Relaxed point defects in Sc2AgAl (P4/mmm)

Each is one defect in a periodic cell, named by the atoms that it adds and removes. Nearby atoms may have rearranged, and its site needn't be the most stable one. Unless it was free, the lattice is the bulk crystal's, which may come from another functional.

One Sc vacancy (Ag12Al12Sc23), relaxed in r2SCAN:
47
Lattice="6.6483 -3.3241 -7.1363 6.6483 3.3241 7.1363 3.3241 -6.6483 7.1363" pbc="T T T"
Al 8.201 -4.738 -3.746
Al 5.117 -1.779 -3.641
Al 8.214 -1.775 -3.636
Sc 9.965 -3.286 -1.775
Sc 6.668 -3.321 -1.677
Ag 11.616 -5.045 0.044
Ag 8.337 -4.996 0.088
Ag 4.963 -1.747 0.118
Ag 8.317 -1.748 0.169
Ag 1.599 -1.608 0.341
Ag 11.735 -1.592 0.395
Sc 6.638 0.087 1.617
Sc 9.975 -6.736 1.696
Sc 3.394 0.11 1.71
Sc 6.619 -6.706 1.808
Sc 9.902 0.106 1.754
Sc 13.335 -3.459 1.894
Sc 6.616 -3.399 1.89
Sc 3.304 -3.329 1.887
Sc 10 -3.316 1.9
Al 11.803 -1.416 3.381
Al 5.063 -1.486 3.538
Al 8.178 -1.503 3.542
Al 4.86 -5.16 3.613
Al 8.349 -5.1 3.61
Al 11.612 -5.129 3.621
Al 5.138 1.672 3.598
Sc 9.998 -3.213 5.192
Sc 13.335 -3.245 5.197
Sc 6.594 -3.32 5.263
Sc 3.308 -3.229 5.263
Sc 9.977 0.044 5.312
Sc 6.63 -6.764 5.361
Sc 9.978 -6.781 5.361
Sc 13.313 -6.771 5.404
Sc 6.626 0.061 5.541
Ag 8.331 -4.924 6.83
Ag 11.65 -4.906 6.85
Ag 5.065 -4.913 7.034
Ag 14.841 -4.882 7.018
Ag 8.316 -1.712 7.061
Ag 11.617 -1.664 7.138
Sc 9.958 -3.371 8.759
Sc 6.682 -3.391 8.931
Al 11.445 -4.973 10.728
Al 8.421 -1.855 10.768
Sc 9.967 -3.38 12.748
